Relaxed surfaces of IrY3Te2 (P-3m1)

Miller indices refer to the conventional cell with roughly a = 4.2 Å, c = 10.4 Å. A slab's termination, or an adsorbate's site, needn't be the most stable one. Unless it was free, the lattice is the bulk crystal's, which may come from another functional.

A (0001) slab with Te2Y beyond the crystal's formula (IrTe4Y4), relaxed in r2SCAN:
9
Lattice="4.181 0 0 -2.0905 3.6208 0 0 0 30.1642" pbc="T T F"
Te 2.09 1.207 7.782
Y 0 0 9.466
Te 0 2.414 11.533
Y 2.09 1.207 13.629
Ir 0 0 15.082
Y 0 2.414 16.535
Te 2.09 1.207 18.631
Y 0 0 20.698
Te 0 2.414 22.382

A (0001) slab with IrY2 beyond the crystal's formula (Ir2Te2Y5), relaxed in r2SCAN:
9
Lattice="4.181 0 0 -2.0905 3.6208 0 0 0 29.2247" pbc="T T F"
Y 2.09 1.207 7.766
Ir 0 0 9.035
Y 0 2.414 10.514
Te 2.09 1.207 12.723
Y 0 0 14.612
Te 0 2.414 16.502
Y 2.09 1.207 18.711
Ir 0 0 20.189
Y 0 2.414 21.459
